Relaxed structures from a DFT study of an adlayer of CN on Ni/Si-terminated NiSi(111)

They can include metastable forms and reference structures, such as a clean host or a free molecule. Learned potentials proposed many of the starting structures, and made any amorphous part.

A slab (CNNi42Si48), relaxed in rev-vdW-DF2 with the first 51 atoms held:
92
Lattice="12.2077 0 0 -3.6401 9.4845 0 0 0 25" pbc="T T F"
Si 10.925 0.632 6
Si 5.643 3.794 6
Si 0.36 6.955 6
Ni 10.224 2.833 6.214
Ni 4.942 5.995 6.214
Ni -0.341 9.156 6.214
Si 5.426 0.475 6.349
Si 0.144 3.637 6.349
Si 7.069 6.798 6.349
Si 1.746 1.488 6.425
Si 8.671 4.65 6.425
Si 3.389 7.811 6.425
Ni 3.874 2.291 6.56
Ni -1.409 5.453 6.56
Ni 5.516 8.614 6.56
Si 8.455 1.331 6.774
Si 3.172 4.492 6.774
Si -2.11 7.654 6.774
Ni 6.365 2.25 7.511
Ni 1.083 5.412 7.511
Ni 8.008 8.573 7.511
Ni -0.119 1.743 7.78
Ni 6.806 4.905 7.78
Ni 1.523 8.066 7.78
Si 9.998 2.662 8.517
Si 4.716 5.824 8.517
Si -0.567 8.985 8.517
Ni 2.372 1.702 8.731
Ni 9.297 4.863 8.731
Ni 4.015 8.025 8.731
Si 6.102 0.357 8.942
Si 4.499 2.505 8.866
Si 0.82 3.518 8.942
Si -0.783 5.667 8.866
Si 7.745 6.68 8.942
Si 6.142 8.828 8.866
Ni 8.229 1.16 9.077
Ni 2.947 4.321 9.077
Ni -2.336 7.483 9.077
Si 0.603 0.2 9.291
Si 7.528 3.361 9.291
Si 2.246 6.522 9.291
Ni 10.721 1.119 10.028
Ni 5.438 4.28 10.028
Ni 0.156 7.441 10.028
Ni 4.236 0.612 10.296
Ni -1.046 3.773 10.296
Ni 5.879 6.934 10.296
Si 2.147 1.531 11.033
Si 9.072 4.692 11.033
Si 3.789 7.854 11.033
Ni 6.729 0.536 11.221
Ni 8.382 6.885 11.207
Ni 1.417 3.716 11.336
Si 8.862 1.332 11.413
Si 5.213 2.365 11.44
Si 3.554 4.506 11.412
Si -1.699 7.674 11.403
Si -0.112 5.534 11.516
Si 6.808 8.682 11.503
Ni 0.375 0.008 11.58
Ni 7.317 3.17 11.575
Ni 2.021 6.336 11.591
Si -0.353 2.21 11.79
Si 6.639 5.396 11.78
Si 1.293 8.555 11.793
Ni 9.752 3.135 12.529
Ni 4.496 6.298 12.529
Ni -0.82 9.457 12.557
Ni 3.348 2.548 12.769
Ni -2.01 5.809 12.851
Ni 4.905 8.938 12.867
Si 6.525 0.325 13.616
Si 8.17 6.655 13.604
Ni 5.734 2.534 13.71
Ni 7.305 8.871 13.745
Si 1.379 2.997 13.796
Ni 0.364 5.759 13.826
Si 4.312 4.342 13.935
Si 2.648 6.751 13.883
Si 0.869 0.024 13.963
Ni -0.554 1.867 14.006
Si 7.863 3.208 13.957
Ni 6.452 5.045 13.975
Ni 1.056 8.296 14.003
Si 9.443 1.257 14.056
Si -1.13 7.614 14.059
Si -1.134 4.073 14.173
Si 4.159 0.984 14.283
Si 5.809 7.225 14.284
C 1.714 4.693 14.588
N 2.928 5.163 14.836

A slab (CNNi42Si48), relaxed in rev-vdW-DF2 with the first 51 atoms held:
92
Lattice="12.2077 0 0 -3.6401 9.4845 0 0 0 25" pbc="T T F"
Si 10.925 0.632 6
Si 5.643 3.794 6
Si 0.36 6.955 6
Ni 10.224 2.833 6.214
Ni 4.942 5.995 6.214
Ni -0.341 9.156 6.214
Si 5.426 0.475 6.349
Si 0.144 3.637 6.349
Si 7.069 6.798 6.349
Si 1.746 1.488 6.425
Si 8.671 4.65 6.425
Si 3.389 7.811 6.425
Ni 3.874 2.291 6.56
Ni -1.409 5.453 6.56
Ni 5.516 8.614 6.56
Si 8.455 1.331 6.774
Si 3.172 4.492 6.774
Si -2.11 7.654 6.774
Ni 6.365 2.25 7.511
Ni 1.083 5.412 7.511
Ni 8.008 8.573 7.511
Ni -0.119 1.743 7.78
Ni 6.806 4.905 7.78
Ni 1.523 8.066 7.78
Si 9.998 2.662 8.517
Si 4.716 5.824 8.517
Si -0.567 8.985 8.517
Ni 2.372 1.702 8.731
Ni 9.297 4.863 8.731
Ni 4.015 8.025 8.731
Si 6.102 0.357 8.942
Si 4.499 2.505 8.866
Si 0.82 3.518 8.942
Si -0.783 5.667 8.866
Si 7.745 6.68 8.942
Si 6.142 8.828 8.866
Ni 8.229 1.16 9.077
Ni 2.947 4.321 9.077
Ni -2.336 7.483 9.077
Si 0.603 0.2 9.291
Si 7.528 3.361 9.291
Si 2.246 6.522 9.291
Ni 10.721 1.119 10.028
Ni 5.438 4.28 10.028
Ni 0.156 7.441 10.028
Ni 4.236 0.612 10.296
Ni -1.046 3.773 10.296
Ni 5.879 6.934 10.296
Si 2.147 1.531 11.033
Si 9.072 4.692 11.033
Si 3.789 7.854 11.033
Ni 6.731 0.55 11.219
Ni 8.358 6.887 11.236
Ni 1.413 3.731 11.338
Si 8.867 1.344 11.41
Si 5.214 2.373 11.43
Si 3.584 4.52 11.376
Si -1.714 7.673 11.402
Si -0.127 5.553 11.466
Si 6.814 8.699 11.474
Ni 0.39 0.032 11.631
Ni 7.322 3.167 11.567
Ni 2.028 6.328 11.564
Si -0.341 2.219 11.822
Si 6.603 5.382 11.795
Si 1.321 8.543 11.793
Ni -0.8 9.444 12.531
Ni 9.767 3.149 12.563
Ni 4.463 6.288 12.588
Ni 3.337 2.572 12.699
Ni -2.009 5.796 12.847
Ni 4.918 8.922 12.84
Si 6.549 0.309 13.617
Si 8.146 6.569 13.626
Ni 5.729 2.534 13.68
Ni 0.465 5.769 13.719
Ni 7.31 8.827 13.709
Si 1.763 3.951 13.827
Si 7.851 3.242 13.931
Si 2.61 6.651 13.886
Si 4.228 4.34 13.984
Ni 6.396 5.027 13.996
Ni 1.088 8.276 14.006
Si -2.738 9.23 14.02
Si 9.37 1.22 14.052
Ni -0.683 1.868 14.052
Si -1.035 4.134 14.138
Si -1.056 7.547 14.061
Si 4.179 0.969 14.176
Si 5.801 7.235 14.296
C 1.114 2.429 14.693
N 1.053 1.256 15.085

A slab (CNNi42Si48), relaxed in rev-vdW-DF2 with the first 51 atoms held:
92
Lattice="12.2077 0 0 -3.6401 9.4845 0 0 0 25" pbc="T T F"
Si 10.925 0.632 6
Si 5.643 3.794 6
Si 0.36 6.955 6
Ni 10.224 2.833 6.214
Ni 4.942 5.995 6.214
Ni -0.341 9.156 6.214
Si 5.426 0.475 6.349
Si 0.144 3.637 6.349
Si 7.069 6.798 6.349
Si 1.746 1.488 6.425
Si 8.671 4.65 6.425
Si 3.389 7.811 6.425
Ni 3.874 2.291 6.56
Ni -1.409 5.453 6.56
Ni 5.516 8.614 6.56
Si 8.455 1.331 6.774
Si 3.172 4.492 6.774
Si -2.11 7.654 6.774
Ni 6.365 2.25 7.511
Ni 1.083 5.412 7.511
Ni 8.008 8.573 7.511
Ni -0.119 1.743 7.78
Ni 6.806 4.905 7.78
Ni 1.523 8.066 7.78
Si 9.998 2.662 8.517
Si 4.716 5.824 8.517
Si -0.567 8.985 8.517
Ni 2.372 1.702 8.731
Ni 9.297 4.863 8.731
Ni 4.015 8.025 8.731
Si 6.102 0.357 8.942
Si 4.499 2.505 8.866
Si 0.82 3.518 8.942
Si -0.783 5.667 8.866
Si 7.745 6.68 8.942
Si 6.142 8.828 8.866
Ni 8.229 1.16 9.077
Ni 2.947 4.321 9.077
Ni -2.336 7.483 9.077
Si 0.603 0.2 9.291
Si 7.528 3.361 9.291
Si 2.246 6.522 9.291
Ni 10.721 1.119 10.028
Ni 5.438 4.28 10.028
Ni 0.156 7.441 10.028
Ni 4.236 0.612 10.296
Ni -1.046 3.773 10.296
Ni 5.879 6.934 10.296
Si 2.147 1.531 11.033
Si 9.072 4.692 11.033
Si 3.789 7.854 11.033
Ni 6.724 0.561 11.224
Ni 8.367 6.879 11.231
Ni 1.422 3.716 11.25
Si 8.858 1.365 11.399
Si 3.57 4.503 11.414
Si -0.118 5.55 11.45
Si -1.7 7.682 11.407
Si 5.168 2.37 11.491
Si 6.808 8.691 11.461
Ni 7.309 3.171 11.581
Ni 2.022 6.33 11.581
Ni -3.258 9.476 11.555
Si -0.331 2.209 11.848
Si 6.605 5.385 11.796
Si 1.328 8.553 11.79
Ni 4.49 6.298 12.534
Ni -0.795 9.471 12.537
Ni 9.762 3.15 12.598
Ni -2.015 5.828 12.832
Ni 4.925 8.924 12.839
Ni 3.278 2.621 12.859
Si 6.554 0.294 13.626
Si 1.258 3.48 13.623
Si 8.182 6.606 13.637
Ni 5.719 2.527 13.718
Ni 0.451 5.709 13.675
Ni 7.364 8.832 13.678
Si 0.933 0.012 13.921
Si 2.591 6.379 13.938
Si 9.471 1.211 13.956
Si 7.845 3.227 13.957
Si 4.208 4.409 14.033
Ni 6.413 5.033 13.989
Si -1.053 7.584 14.038
Ni 1.151 8.192 13.98
Ni -0.51 1.873 14.136
Si 4.196 0.912 14.231
Si -1.153 4.236 14.197
Si 5.827 7.234 14.239
C -0.971 2.764 15.729
N -1.385 3.859 16.042

A slab (CNNi42Si48), relaxed in rev-vdW-DF2 with the first 51 atoms held:
92
Lattice="12.2077 0 0 -3.6401 9.4845 0 0 0 25" pbc="T T F"
Si 10.925 0.632 6
Si 5.643 3.794 6
Si 0.36 6.955 6
Ni 10.224 2.833 6.214
Ni 4.942 5.995 6.214
Ni -0.341 9.156 6.214
Si 5.426 0.475 6.349
Si 0.144 3.637 6.349
Si 7.069 6.798 6.349
Si 1.746 1.488 6.425
Si 8.671 4.65 6.425
Si 3.389 7.811 6.425
Ni 3.874 2.291 6.56
Ni -1.409 5.453 6.56
Ni 5.516 8.614 6.56
Si 8.455 1.331 6.774
Si 3.172 4.492 6.774
Si -2.11 7.654 6.774
Ni 6.365 2.25 7.511
Ni 1.083 5.412 7.511
Ni 8.008 8.573 7.511
Ni -0.119 1.743 7.78
Ni 6.806 4.905 7.78
Ni 1.523 8.066 7.78
Si 9.998 2.662 8.517
Si 4.716 5.824 8.517
Si -0.567 8.985 8.517
Ni 2.372 1.702 8.731
Ni 9.297 4.863 8.731
Ni 4.015 8.025 8.731
Si 6.102 0.357 8.942
Si 4.499 2.505 8.866
Si 0.82 3.518 8.942
Si -0.783 5.667 8.866
Si 7.745 6.68 8.942
Si 6.142 8.828 8.866
Ni 8.229 1.16 9.077
Ni 2.947 4.321 9.077
Ni -2.336 7.483 9.077
Si 0.603 0.2 9.291
Si 7.528 3.361 9.291
Si 2.246 6.522 9.291
Ni 10.721 1.119 10.028
Ni 5.438 4.28 10.028
Ni 0.156 7.441 10.028
Ni 4.236 0.612 10.296
Ni -1.046 3.773 10.296
Ni 5.879 6.934 10.296
Si 2.147 1.531 11.033
Si 9.072 4.692 11.033
Si 3.789 7.854 11.033
Ni 6.725 0.536 11.223
Ni 8.38 6.886 11.207
Ni 1.419 3.724 11.333
Si 8.857 1.31 11.419
Si 5.2 2.368 11.442
Si 3.547 4.507 11.416
Si -1.698 7.664 11.403
Si -0.083 5.535 11.543
Si 6.806 8.676 11.516
Ni 0.374 0.004 11.581
Ni 7.319 3.16 11.57
Ni 2.038 6.367 11.602
Si -0.341 2.209 11.788
Si 6.654 5.388 11.773
Si 1.287 8.554 11.781
Ni 9.761 3.112 12.502
Ni 4.533 6.282 12.484
Ni -0.834 9.45 12.554
Ni 3.333 2.557 12.781
Ni -2.014 5.791 12.836
Ni 4.891 8.898 12.905
Si 6.516 0.326 13.604
Si 8.189 6.65 13.609
Ni 5.752 2.515 13.702
Si 1.379 3.141 13.807
Ni 0.322 5.739 13.845
Ni 7.307 8.848 13.758
Si 2.846 6.986 13.925
Si 0.879 0.011 13.959
Ni -0.513 1.871 14.01
Si 7.892 3.174 13.952
Si 4.354 4.329 13.95
Ni 6.496 5.018 13.965
Ni 1.049 8.29 13.967
Si 9.478 1.246 14.06
Si -1.12 7.584 14.062
Si -1.162 4.052 14.157
Si 4.143 0.981 14.255
Si 5.817 7.177 14.307
N 1.695 4.701 14.711
C 2.888 5.221 14.743

A slab (C4N4Ni42Si48), relaxed in rev-vdW-DF2 with the first 51 atoms held:
98
Lattice="12.2077 0 0 -3.6401 9.4845 0 0 0 25" pbc="T T F"
Si 10.925 0.632 6
Si 5.643 3.794 6
Si 0.36 6.955 6
Ni 10.224 2.833 6.214
Ni 4.942 5.995 6.214
Ni -0.341 9.156 6.214
Si 5.426 0.475 6.349
Si 0.144 3.637 6.349
Si 7.069 6.798 6.349
Si 1.746 1.488 6.425
Si 8.671 4.65 6.425
Si 3.389 7.811 6.425
Ni 3.874 2.291 6.56
Ni -1.409 5.453 6.56
Ni 5.516 8.614 6.56
Si 8.455 1.331 6.774
Si 3.172 4.492 6.774
Si -2.11 7.654 6.774
Ni 6.365 2.25 7.511
Ni 1.083 5.412 7.511
Ni 8.008 8.573 7.511
Ni -0.119 1.743 7.78
Ni 6.806 4.905 7.78
Ni 1.523 8.066 7.78
Si 9.998 2.662 8.517
Si 4.716 5.824 8.517
Si -0.567 8.985 8.517
Ni 2.372 1.702 8.731
Ni 9.297 4.863 8.731
Ni 4.015 8.025 8.731
Si 6.102 0.357 8.942
Si 4.499 2.505 8.866
Si 0.82 3.518 8.942
Si -0.783 5.667 8.866
Si 7.745 6.68 8.942
Si 6.142 8.828 8.866
Ni 8.229 1.16 9.077
Ni 2.947 4.321 9.077
Ni -2.336 7.483 9.077
Si 0.603 0.2 9.291
Si 7.528 3.361 9.291
Si 2.246 6.522 9.291
Ni 10.721 1.119 10.028
Ni 5.438 4.28 10.028
Ni 0.156 7.441 10.028
Ni 4.236 0.612 10.296
Ni -1.046 3.773 10.296
Ni 5.879 6.934 10.296
Si 2.147 1.531 11.033
Si 9.072 4.692 11.033
Si 3.789 7.854 11.033
Ni 6.721 0.58 11.255
Ni 1.427 3.712 11.269
Si 8.865 1.36 11.42
Si 3.575 4.508 11.423
Si -0.074 5.543 11.411
Ni 8.334 6.882 11.355
Si -1.724 7.67 11.432
Si 5.164 2.384 11.464
Si 6.807 8.703 11.49
Ni 0.38 0.009 11.606
Ni 7.304 3.178 11.596
Ni 2.034 6.333 11.585
Si 1.364 8.548 11.746
Si -0.339 2.221 11.765
Si 6.575 5.371 11.765
Ni 9.752 3.131 12.598
Ni 4.477 6.293 12.571
Ni -0.782 9.458 12.573
Ni -1.935 5.707 12.739
Ni 3.262 2.621 12.831
Ni 4.915 8.97 12.828
Si 6.517 0.265 13.66
Ni 5.693 2.517 13.687
Si 1.232 3.442 13.672
Ni 0.474 5.663 13.669
Si 8.292 6.133 13.781
Ni 7.286 8.883 13.786
Si 1.006 0.388 13.903
Ni 1.16 8.166 13.914
Ni -0.578 1.934 13.955
Si 7.811 3.175 13.98
Si 4.175 4.368 14.039
Ni 6.37 4.998 13.953
Si 2.593 6.366 13.961
Si -0.977 7.456 13.963
Si 9.449 1.246 14.061
Si 4.147 0.937 14.239
Si -1.15 4.17 14.255
Si 5.702 7.271 14.265
C 8.626 7.821 14.562
N -2.376 8.286 14.843
C 3.57 1.007 15.99
C 10.441 4.292 15.992
C 5.02 7.344 15.986
N 3.137 1.052 17.073
N 9.989 4.377 17.066
N 4.58 7.396 17.066

A slab (C4N4Ni42Si48), relaxed in rev-vdW-DF2 with the first 51 atoms held:
98
Lattice="12.2077 0 0 -3.6401 9.4845 0 0 0 25" pbc="T T F"
Si 10.925 0.632 6
Si 5.643 3.794 6
Si 0.36 6.955 6
Ni 10.224 2.833 6.214
Ni 4.942 5.995 6.214
Ni -0.341 9.156 6.214
Si 5.426 0.475 6.349
Si 0.144 3.637 6.349
Si 7.069 6.798 6.349
Si 1.746 1.488 6.425
Si 8.671 4.65 6.425
Si 3.389 7.811 6.425
Ni 3.874 2.291 6.56
Ni -1.409 5.453 6.56
Ni 5.516 8.614 6.56
Si 8.455 1.331 6.774
Si 3.172 4.492 6.774
Si -2.11 7.654 6.774
Ni 6.365 2.25 7.511
Ni 1.083 5.412 7.511
Ni 8.008 8.573 7.511
Ni -0.119 1.743 7.78
Ni 6.806 4.905 7.78
Ni 1.523 8.066 7.78
Si 9.998 2.662 8.517
Si 4.716 5.824 8.517
Si -0.567 8.985 8.517
Ni 2.372 1.702 8.731
Ni 9.297 4.863 8.731
Ni 4.015 8.025 8.731
Si 6.102 0.357 8.942
Si 4.499 2.505 8.866
Si 0.82 3.518 8.942
Si -0.783 5.667 8.866
Si 7.745 6.68 8.942
Si 6.142 8.828 8.866
Ni 8.229 1.16 9.077
Ni 2.947 4.321 9.077
Ni -2.336 7.483 9.077
Si 0.603 0.2 9.291
Si 7.528 3.361 9.291
Si 2.246 6.522 9.291
Ni 10.721 1.119 10.028
Ni 5.438 4.28 10.028
Ni 0.156 7.441 10.028
Ni 4.236 0.612 10.296
Ni -1.046 3.773 10.296
Ni 5.879 6.934 10.296
Si 2.147 1.531 11.033
Si 9.072 4.692 11.033
Si 3.789 7.854 11.033
Ni 6.745 0.55 11.206
Ni 8.347 6.892 11.335
Si 8.868 1.365 11.415
Ni 1.412 3.711 11.367
Si 3.558 4.503 11.434
Si -0.071 5.545 11.421
Si -1.723 7.673 11.405
Si 5.205 2.361 11.461
Si 6.802 8.703 11.489
Ni 0.371 0.011 11.603
Ni 7.308 3.182 11.593
Ni 2.037 6.344 11.609
Si 6.613 5.378 11.75
Si -0.386 2.212 11.764
Si 1.33 8.568 11.775
Ni 9.733 3.138 12.596
Ni 4.489 6.302 12.572
Ni -0.811 9.449 12.556
Ni -1.929 5.732 12.735
Ni 3.323 2.542 12.788
Ni 4.908 8.98 12.831
Si 6.517 0.348 13.6
Ni 5.693 2.539 13.741
Si 1.297 3.112 13.758
Ni 0.403 5.713 13.756
Si 8.311 6.147 13.771
Ni 7.272 8.919 13.787
Si 0.943 0.351 13.894
Si 2.671 6.766 13.927
Ni -0.617 1.952 13.983
Si 7.81 3.188 13.999
Si 4.269 4.328 13.968
Ni 6.398 5.029 13.95
Si -1.011 7.492 13.985
Ni 1.082 8.304 13.978
Si 9.412 1.261 14.089
Si 4.136 0.972 14.327
Si -1.252 4.182 14.284
Si 5.719 7.282 14.27
C 1.718 4.715 14.618
C 8.591 7.829 14.577
N 2.925 5.177 14.884
N -2.406 8.296 14.875
C 10.257 4.381 15.99
C 5.04 7.42 15.99
N 9.821 4.526 17.064
N 4.6 7.511 17.068

A slab (C4N4Ni42Si48), relaxed in rev-vdW-DF2 with the first 51 atoms held:
98
Lattice="12.2077 0 0 -3.6401 9.4845 0 0 0 25" pbc="T T F"
Si 10.925 0.632 6
Si 5.643 3.794 6
Si 0.36 6.955 6
Ni 10.224 2.833 6.214
Ni 4.942 5.995 6.214
Ni -0.341 9.156 6.214
Si 5.426 0.475 6.349
Si 0.144 3.637 6.349
Si 7.069 6.798 6.349
Si 1.746 1.488 6.425
Si 8.671 4.65 6.425
Si 3.389 7.811 6.425
Ni 3.874 2.291 6.56
Ni -1.409 5.453 6.56
Ni 5.516 8.614 6.56
Si 8.455 1.331 6.774
Si 3.172 4.492 6.774
Si -2.11 7.654 6.774
Ni 6.365 2.25 7.511
Ni 1.083 5.412 7.511
Ni 8.008 8.573 7.511
Ni -0.119 1.743 7.78
Ni 6.806 4.905 7.78
Ni 1.523 8.066 7.78
Si 9.998 2.662 8.517
Si 4.716 5.824 8.517
Si -0.567 8.985 8.517
Ni 2.372 1.702 8.731
Ni 9.297 4.863 8.731
Ni 4.015 8.025 8.731
Si 6.102 0.357 8.942
Si 4.499 2.505 8.866
Si 0.82 3.518 8.942
Si -0.783 5.667 8.866
Si 7.745 6.68 8.942
Si 6.142 8.828 8.866
Ni 8.229 1.16 9.077
Ni 2.947 4.321 9.077
Ni -2.336 7.483 9.077
Si 0.603 0.2 9.291
Si 7.528 3.361 9.291
Si 2.246 6.522 9.291
Ni 10.721 1.119 10.028
Ni 5.438 4.28 10.028
Ni 0.156 7.441 10.028
Ni 4.236 0.612 10.296
Ni -1.046 3.773 10.296
Ni 5.879 6.934 10.296
Si 2.147 1.531 11.033
Si 9.072 4.692 11.033
Si 3.789 7.854 11.033
Ni 6.719 0.56 11.302
Ni 1.445 3.725 11.258
Si 8.85 1.355 11.42
Si 3.589 4.504 11.429
Si -0.082 5.544 11.414
Ni 8.335 6.87 11.36
Si -1.73 7.663 11.408
Si 6.852 8.703 11.427
Si 5.163 2.359 11.543
Ni 0.388 0.015 11.605
Ni 7.301 3.17 11.601
Ni 2.03 6.335 11.591
Si -0.302 2.233 11.741
Si 6.544 5.367 11.764
Si 1.333 8.55 11.772
Ni -0.786 9.45 12.519
Ni 9.747 3.134 12.601
Ni 4.459 6.296 12.584
Ni 4.998 8.889 12.736
Ni -1.957 5.728 12.751
Ni 3.255 2.637 12.88
Si 1.207 3.48 13.657
Ni 0.425 5.688 13.679
Si 8.24 6.277 13.765
Ni 7.334 8.87 13.769
Si 3.041 9.278 13.763
Si 1.064 0.437 13.891
Ni -0.555 1.945 13.927
Ni 5.599 2.616 13.865
Si 7.839 3.501 13.911
Si 9.553 1.155 13.996
Ni 6.314 5.125 13.988
Si 2.531 6.351 13.993
Si -1.004 7.475 13.96
Ni 1.114 8.189 13.983
Si 4.126 4.455 14.104
Si 4.126 0.898 14.245
Si -1.173 4.162 14.256
Si 5.683 7.343 14.286
C 6.934 1.491 14.579
C 8.658 7.883 14.626
N 8.145 1.95 14.873
N -2.337 8.346 14.878
C 10.42 4.319 15.992
C 4.943 7.545 15.977
N 4.466 7.687 17.034
N 9.975 4.431 17.066

A slab (C6N6Ni42Si48), relaxed in rev-vdW-DF2 with the first 51 atoms held:
102
Lattice="12.2077 0 0 -3.6401 9.4845 0 0 0 25" pbc="T T F"
Si 10.925 0.632 6
Si 5.643 3.794 6
Si 0.36 6.955 6
Ni 10.224 2.833 6.214
Ni 4.942 5.995 6.214
Ni -0.341 9.156 6.214
Si 5.426 0.475 6.349
Si 0.144 3.637 6.349
Si 7.069 6.798 6.349
Si 1.746 1.488 6.425
Si 8.671 4.65 6.425
Si 3.389 7.811 6.425
Ni 3.874 2.291 6.56
Ni -1.409 5.453 6.56
Ni 5.516 8.614 6.56
Si 8.455 1.331 6.774
Si 3.172 4.492 6.774
Si -2.11 7.654 6.774
Ni 6.365 2.25 7.511
Ni 1.083 5.412 7.511
Ni 8.008 8.573 7.511
Ni -0.119 1.743 7.78
Ni 6.806 4.905 7.78
Ni 1.523 8.066 7.78
Si 9.998 2.662 8.517
Si 4.716 5.824 8.517
Si -0.567 8.985 8.517
Ni 2.372 1.702 8.731
Ni 9.297 4.863 8.731
Ni 4.015 8.025 8.731
Si 6.102 0.357 8.942
Si 4.499 2.505 8.866
Si 0.82 3.518 8.942
Si -0.783 5.667 8.866
Si 7.745 6.68 8.942
Si 6.142 8.828 8.866
Ni 8.229 1.16 9.077
Ni 2.947 4.321 9.077
Ni -2.336 7.483 9.077
Si 0.603 0.2 9.291
Si 7.528 3.361 9.291
Si 2.246 6.522 9.291
Ni 10.721 1.119 10.028
Ni 5.438 4.28 10.028
Ni 0.156 7.441 10.028
Ni 4.236 0.612 10.296
Ni -1.046 3.773 10.296
Ni 5.879 6.934 10.296
Si 2.147 1.531 11.033
Si 9.072 4.692 11.033
Si 3.789 7.854 11.033
Ni 6.714 0.559 11.336
Ni 1.432 3.72 11.336
Ni 8.357 6.882 11.336
Si 8.852 1.35 11.421
Si 5.205 2.38 11.43
Si 3.57 4.512 11.421
Si -0.077 5.541 11.43
Si -1.713 7.673 11.422
Si 6.848 8.702 11.43
Ni 0.388 0.015 11.616
Ni 7.313 3.176 11.615
Ni 2.031 6.338 11.616
Si -0.338 2.221 11.743
Si 6.587 5.383 11.743
Si 1.304 8.544 11.743
Ni 9.747 3.129 12.6
Ni 4.464 6.291 12.599
Ni -0.818 9.453 12.599
Ni 3.345 2.57 12.749
Ni -1.937 5.731 12.749
Ni 4.988 8.893 12.749
Si 1.343 3.069 13.736
Si 8.268 6.231 13.736
Si 2.986 9.392 13.736
Ni 5.668 2.564 13.777
Ni 0.385 5.726 13.777
Ni 7.31 8.888 13.776
Si 0.95 0.342 13.932
Si 7.874 3.503 13.932
Si 2.592 6.665 13.932
Si 9.533 1.16 14.017
Ni -0.584 1.961 13.964
Si 4.251 4.322 14.017
Ni 6.341 5.123 13.964
Si -1.032 7.483 14.017
Ni 1.059 8.284 13.964
Si 4.038 1.013 14.301
Si -1.244 4.174 14.301
Si 5.681 7.336 14.301
C 6.961 1.514 14.622
C 1.679 4.676 14.622
C 8.604 7.838 14.622
N 8.169 1.973 14.928
N 2.887 5.134 14.929
N -2.395 8.296 14.928
C 3.281 1.252 15.975
C 10.208 4.413 15.976
C 4.922 7.574 15.975
N 2.766 1.43 17.008
N 9.695 4.59 17.01
N 4.408 7.753 17.009

A slab (C6N6Ni42Si48), relaxed in rev-vdW-DF2 with the first 51 atoms held:
102
Lattice="12.2077 0 0 -3.6401 9.4845 0 0 0 25" pbc="T T F"
Si 10.925 0.632 6
Si 5.643 3.794 6
Si 0.36 6.955 6
Ni 10.224 2.833 6.214
Ni 4.942 5.995 6.214
Ni -0.341 9.156 6.214
Si 5.426 0.475 6.349
Si 0.144 3.637 6.349
Si 7.069 6.798 6.349
Si 1.746 1.488 6.425
Si 8.671 4.65 6.425
Si 3.389 7.811 6.425
Ni 3.874 2.291 6.56
Ni -1.409 5.453 6.56
Ni 5.516 8.614 6.56
Si 8.455 1.331 6.774
Si 3.172 4.492 6.774
Si -2.11 7.654 6.774
Ni 6.365 2.25 7.511
Ni 1.083 5.412 7.511
Ni 8.008 8.573 7.511
Ni -0.119 1.743 7.78
Ni 6.806 4.905 7.78
Ni 1.523 8.066 7.78
Si 9.998 2.662 8.517
Si 4.716 5.824 8.517
Si -0.567 8.985 8.517
Ni 2.372 1.702 8.731
Ni 9.297 4.863 8.731
Ni 4.015 8.025 8.731
Si 6.102 0.357 8.942
Si 4.499 2.505 8.866
Si 0.82 3.518 8.942
Si -0.783 5.667 8.866
Si 7.745 6.68 8.942
Si 6.142 8.828 8.866
Ni 8.229 1.16 9.077
Ni 2.947 4.321 9.077
Ni -2.336 7.483 9.077
Si 0.603 0.2 9.291
Si 7.528 3.361 9.291
Si 2.246 6.522 9.291
Ni 10.721 1.119 10.028
Ni 5.438 4.28 10.028
Ni 0.156 7.441 10.028
Ni 4.236 0.612 10.296
Ni -1.046 3.773 10.296
Ni 5.879 6.934 10.296
Si 2.147 1.531 11.033
Si 9.072 4.692 11.033
Si 3.789 7.854 11.033
Ni 6.713 0.56 11.326
Ni 1.43 3.71 11.337
Ni 8.358 6.885 11.346
Si 8.843 1.361 11.392
Si 5.21 2.381 11.427
Si 3.567 4.515 11.416
Si -0.085 5.541 11.442
Si -1.703 7.68 11.417
Si 6.851 8.709 11.408
Ni 0.397 0.002 11.591
Ni 7.314 3.18 11.615
Ni 2.029 6.338 11.615
Si 6.587 5.382 11.745
Si 1.306 8.544 11.742
Si -0.355 2.222 11.813
Ni 9.761 3.133 12.59
Ni 4.467 6.29 12.598
Ni -0.812 9.462 12.592
Ni 3.36 2.566 12.744
Ni 4.993 8.885 12.731
Ni -1.964 5.785 12.767
Si 1.372 3.065 13.703
Ni 7.322 8.871 13.734
Si 2.994 9.398 13.721
Ni 5.68 2.567 13.782
Ni 0.38 5.765 13.789
Si 8.24 6.288 13.761
Si 0.937 0.346 13.893
Si 9.524 1.146 13.939
Si 7.879 3.497 13.93
Si 2.597 6.672 13.928
Si 4.252 4.323 14.007
Ni 6.348 5.123 13.973
Si -1.03 7.536 14.036
Ni 1.068 8.296 13.969
Ni -0.589 1.998 14.152
Si -1.26 4.285 14.233
Si 4.044 1.02 14.306
Si 5.678 7.336 14.294
C 6.983 1.512 14.614
C 1.663 4.678 14.611
C 8.599 7.877 14.659
N 8.199 1.958 14.918
N 2.877 5.13 14.912
N -2.392 8.343 14.946
C 11.092 2.852 15.757
C 3.248 1.295 15.96
C 4.946 7.595 15.978
N 10.649 3.929 16.08
N 2.708 1.506 16.974
N 4.47 7.782 17.028
